Relaxed structures: Fd-3m LiGa(110) on Pm-3m Ni3Si(111)

4 cells of LiGa(110) on 5 of Ni3Si(111), with [1-10] along [1-21]; the film is strained by −0.4% and −2.4% in the plane and +0.2% along its normal. The learned potential PET-MAD placed the film on the substrate, for up to three pairs of terminations. DFT then relaxed up to 6 Å on each side of the interface, with the rest of the substrate held and the rest of the film rigid, and the same atoms of each slab alone.

The interface (48 Ga, 48 Li, 90 Ni and 30 Si atoms), relaxed in r2SCAN+rVV10:
216
Lattice="0 8.4701 0 -12.2255 -4.235 0 0 0 38.4" pbc="T T F"
Ni -12.223 -2.803 7.626
Si -9.781 -2.818 7.636
Ni -11.01 -0.71 7.625
Ni -8.538 -0.71 7.632
Ni -6.12 -0.71 7.625
Ni -3.648 -0.71 7.632
Ni -9.778 1.432 7.626
Si -7.336 1.417 7.636
Ni -4.888 1.432 7.626
Si -2.446 1.417 7.636
Ni -10.983 3.525 7.632
Ni -8.565 3.525 7.625
Ni -6.093 3.525 7.632
Ni -3.675 3.525 7.625
Ni -1.203 3.525 7.632
Ni -7.333 5.667 7.626
Si -4.891 5.652 7.636
Ni -2.443 5.667 7.626
Si -0.001 5.652 7.636
Ni -1.23 7.761 7.625
Ni -11.01 -3.525 9.61
Si -12.222 -1.409 9.572
Ni -9.781 -1.407 9.609
Si -7.331 -1.409 9.572
Ni -4.891 -1.407 9.609
Ni -11.007 0.707 9.605
Ni -8.565 0.71 9.61
Ni -6.117 0.707 9.605
Ni -3.675 0.71 9.61
Ni -1.227 0.707 9.605
Si -9.777 2.826 9.572
Ni -7.336 2.828 9.609
Si -4.886 2.826 9.572
Ni -2.446 2.828 9.609
Ni -8.562 4.942 9.605
Ni -6.12 4.945 9.61
Ni -3.672 4.942 9.605
Ni -1.23 4.945 9.61
Si -2.441 7.061 9.572
Ni -0.001 7.063 9.609
Ni -11.005 -2.114 11.583
Ni -8.557 -2.118 11.581
Ni -6.115 -2.114 11.583
Si -9.779 0.002 11.591
Ni -7.338 -0.001 11.581
Si -4.889 0.002 11.591
Ni -2.447 -0.001 11.581
Si 0.001 0.002 11.591
Ni -11.002 2.117 11.581
Ni -8.56 2.121 11.583
Ni -6.112 2.117 11.581
Ni -3.67 2.121 11.583
Ni -1.222 2.117 11.581
Ni -9.783 4.234 11.581
Si -7.334 4.237 11.591
Ni -4.893 4.234 11.581
Si -2.444 4.237 11.591
Ni -0.002 4.234 11.581
Ni -3.667 6.352 11.581
Ni -1.225 6.356 11.583
Si -9.773 -2.828 13.538
Si -12.221 1.409 13.527
Si -7.341 1.409 13.535
Si -2.445 1.42 13.542
Si -4.888 5.655 13.537
Ni -10.995 -0.723 13.573
Ni -8.545 -0.698 13.597
Ni -6.108 -0.711 13.572
Ni -3.657 -0.691 13.58
Ni -9.774 1.413 13.593
Ni -4.89 1.423 13.597
Ni -0.004 1.41 13.584
Ni -11 3.522 13.567
Ni -8.57 3.535 13.591
Ni -6.117 3.526 13.576
Ni -3.668 3.536 13.583
Ni -1.215 3.53 13.597
Ni -7.346 5.652 13.588
Ni -2.446 5.656 13.572
Ni -1.224 7.763 13.605
Ni -10.964 -3.548 15.54
Ni -4.874 -1.414 15.547
Ni -11.026 0.678 15.536
Ni -6.149 0.69 15.539
Ni -7.351 2.789 15.546
Ni -6.085 4.936 15.538
Ni -1.219 4.993 15.544
Ni -9.77 -1.458 15.564
Si -12.207 -1.437 15.6
Si -7.34 -1.428 15.598
Ni -8.575 0.702 15.611
Ni -3.652 0.731 15.576
Ni -1.221 0.728 15.583
Ni -12.171 2.802 15.559
Si -9.773 2.798 15.632
Ni -2.445 2.832 15.572
Si -4.872 2.856 15.602
Ni -8.548 4.922 15.6
Ni -3.671 4.97 15.556
Si -2.45 7.082 15.615
Si -9.842 -0.097 17.427
Si -4.922 0.049 17.406
Si -12.191 4.217 17.388
Si -7.266 4.197 17.427
Si -2.436 4.319 17.402
Ni -6.118 -2.092 17.541
Ni -6.069 2.135 17.517
Ni -0.051 4.199 17.542
Ni -11.014 -2.211 17.632
Ni -8.54 -2.178 17.643
Ni -7.333 -0.028 17.62
Ni -2.441 0.07 17.633
Ni -10.966 1.981 17.649
Ni -3.664 2.18 17.631
Ni -1.246 2.165 17.628
Ni -9.782 4.161 17.642
Ni -4.876 4.32 17.638
Ni -3.669 6.42 17.633
Ni -1.182 6.441 17.594
Ni -8.494 2.087 17.676
Ga -9.808 -2.975 19.703
Li -5.221 -1.078 19.701
Li -11.384 -0.97 19.708
Ga -8.189 -0.965 19.725
Ga -3.55 1.02 19.743
Li -0.662 1.023 19.695
Ga -9.766 1.173 19.741
Li -6.796 1.174 19.688
Li -5.176 3.049 19.709
Li -11.238 3.279 19.714
Ga -3.798 5.158 19.745
Li -6.673 5.272 19.701
Li -0.53 5.354 19.691
Ga -2.276 7.238 19.66
Ga -2.1 3.156 19.758
Ga -8.433 3.308 19.781
Li -9.786 -1.018 21.84
Li -2.153 5.291 21.821
Ga -11.332 -3.143 21.888
Li -3.675 -1.056 21.889
Ga -6.699 -1.042 21.924
Ga -11.348 1.092 21.946
Li -8.259 1.087 21.902
Ga -5.215 1.074 21.873
Ga -6.717 3.206 21.903
Li -3.66 3.19 21.9
Li -8.263 5.32 21.866
Ga -0.626 7.42 21.866
Li -2.106 1.084 21.953
Li -9.821 3.206 21.974
Ga -0.571 3.199 21.968
Ga -5.231 5.288 21.963
Ga -9.769 -3.175 24.087
Li -11.28 -1.032 24.112
Ga -8.282 -1.041 24.084
Li -5.194 -1.05 24.099
Ga -9.776 1.088 24.102
Li -6.716 1.062 24.093
Ga -3.673 1.088 24.089
Li -0.595 1.09 24.106
Li -11.341 3.187 24.103
Ga -8.264 3.175 24.1
Li -5.201 3.215 24.1
Ga -2.159 3.189 24.104
Li -6.755 5.31 24.102
Ga -3.645 5.316 24.094
Li -0.644 5.301 24.103
Ga -2.16 7.438 24.082
Ga -11.313 -3.159 26.292
Li -9.782 -1.04 26.308
Ga -6.732 -1.042 26.291
Li -3.669 -1.04 26.308
Ga -11.313 1.076 26.292
Li -8.265 1.076 26.308
Ga -5.201 1.076 26.292
Li -2.152 1.076 26.308
Li -9.782 3.195 26.308
Ga -6.732 3.193 26.291
Li -3.669 3.195 26.308
Ga -0.62 3.193 26.291
Li -8.265 5.311 26.308
Ga -5.201 5.311 26.292
Li -2.152 5.311 26.308
Ga -0.62 7.428 26.291
Ga -9.768 -3.159 28.506
Li -11.289 -1.04 28.47
Ga -8.282 -1.041 28.508
Li -5.176 -1.039 28.47
Ga -9.768 1.077 28.506
Li -6.756 1.078 28.476
Ga -3.655 1.077 28.506
Li -0.643 1.079 28.476
Li -11.289 3.196 28.47
Ga -8.282 3.194 28.508
Li -5.176 3.196 28.47
Ga -2.169 3.195 28.508
Li -6.756 5.314 28.476
Ga -3.655 5.312 28.506
Li -0.643 5.314 28.476
Ga -2.169 7.429 28.508
Ga -11.382 -3.157 30.64
Ga -6.663 -1.042 30.632
Ga -11.382 1.078 30.64
Ga -5.269 1.078 30.64
Ga -6.663 3.193 30.632
Ga -0.55 3.193 30.632
Ga -5.269 5.313 30.64
Ga -0.55 7.428 30.632
Li -9.896 -1.038 30.906
Li -3.784 -1.038 30.906
Li -8.154 1.077 30.901
Li -2.041 1.078 30.901
Li -9.896 3.197 30.906
Li -3.784 3.197 30.906
Li -8.154 5.312 30.901
Li -2.041 5.313 30.901

The strained slab of Fd-3m LiGa(110) alone (48 Ga and 48 Li atoms), relaxed in r2SCAN+rVV10:
96
Lattice="0 8.4701 0 -12.2255 -4.235 0 0 0 25.6" pbc="T T F"
Li -5.048 -1.055 6.939
Li -6.848 1.064 6.948
Li -0.739 1.064 6.933
Li -5.047 3.179 6.933
Li -0.738 5.299 6.935
Li -11.165 -1.056 6.959
Li -11.166 3.18 6.96
Li -6.844 5.298 6.964
Ga -9.69 -3.173 7.333
Ga -8.319 -1.053 7.332
Ga -9.691 1.062 7.333
Ga -3.579 1.062 7.333
Ga -8.319 3.181 7.332
Ga -2.205 3.182 7.333
Ga -3.579 5.297 7.334
Ga -2.205 7.416 7.333
Ga -11.338 -3.175 9.422
Ga -6.673 -1.053 9.424
Ga -11.338 1.061 9.423
Ga -5.224 1.061 9.424
Ga -6.672 3.183 9.422
Ga -0.561 3.182 9.426
Ga -5.223 5.296 9.427
Ga -0.561 7.417 9.426
Li -9.817 -1.05 9.486
Li -3.705 -1.05 9.482
Li -8.191 1.059 9.484
Li -2.078 1.059 9.482
Li -9.817 3.184 9.486
Li -3.706 3.184 9.481
Li -8.193 5.294 9.488
Li -2.078 5.293 9.483
Ga -9.76 -3.171 11.686
Li -11.303 -1.056 11.684
Ga -8.25 -1.058 11.686
Li -5.19 -1.057 11.682
Ga -9.759 1.064 11.685
Li -6.705 1.062 11.684
Ga -3.646 1.064 11.685
Li -0.593 1.063 11.682
Li -11.303 3.178 11.684
Ga -8.25 3.176 11.686
Li -5.19 3.179 11.681
Ga -2.138 3.176 11.685
Li -6.706 5.298 11.685
Ga -3.646 5.299 11.686
Li -0.593 5.298 11.683
Ga -2.138 7.412 11.686
Ga -11.295 -3.175 13.895
Li -9.764 -1.056 13.911
Ga -6.714 -1.058 13.895
Li -3.651 -1.056 13.911
Ga -11.295 1.06 13.895
Li -8.246 1.06 13.911
Ga -5.182 1.06 13.895
Li -2.134 1.06 13.911
Li -9.764 3.179 13.911
Ga -6.714 3.178 13.895
Li -3.651 3.179 13.911
Ga -0.601 3.178 13.895
Li -8.246 5.295 13.911
Ga -5.182 5.295 13.895
Li -2.134 5.295 13.911
Ga -0.601 7.412 13.895
Ga -9.749 -3.174 16.109
Li -11.27 -1.055 16.073
Ga -8.263 -1.056 16.111
Li -5.157 -1.055 16.073
Ga -9.749 1.061 16.109
Li -6.737 1.063 16.079
Ga -3.636 1.061 16.109
Li -0.625 1.063 16.079
Li -11.27 3.18 16.073
Ga -8.263 3.179 16.111
Li -5.157 3.18 16.073
Ga -2.151 3.179 16.111
Li -6.737 5.298 16.079
Ga -3.636 5.296 16.109
Li -0.625 5.298 16.079
Ga -2.151 7.414 16.111
Ga -11.363 -3.173 18.243
Ga -6.644 -1.058 18.235
Ga -11.363 1.062 18.243
Ga -5.251 1.062 18.243
Ga -6.644 3.178 18.235
Ga -0.531 3.178 18.235
Ga -5.251 5.297 18.243
Ga -0.531 7.413 18.235
Li -9.878 -1.054 18.509
Li -3.765 -1.054 18.509
Li -8.135 1.062 18.504
Li -2.023 1.062 18.504
Li -9.878 3.181 18.509
Li -3.765 3.181 18.509
Li -8.135 5.297 18.504
Li -2.023 5.297 18.504
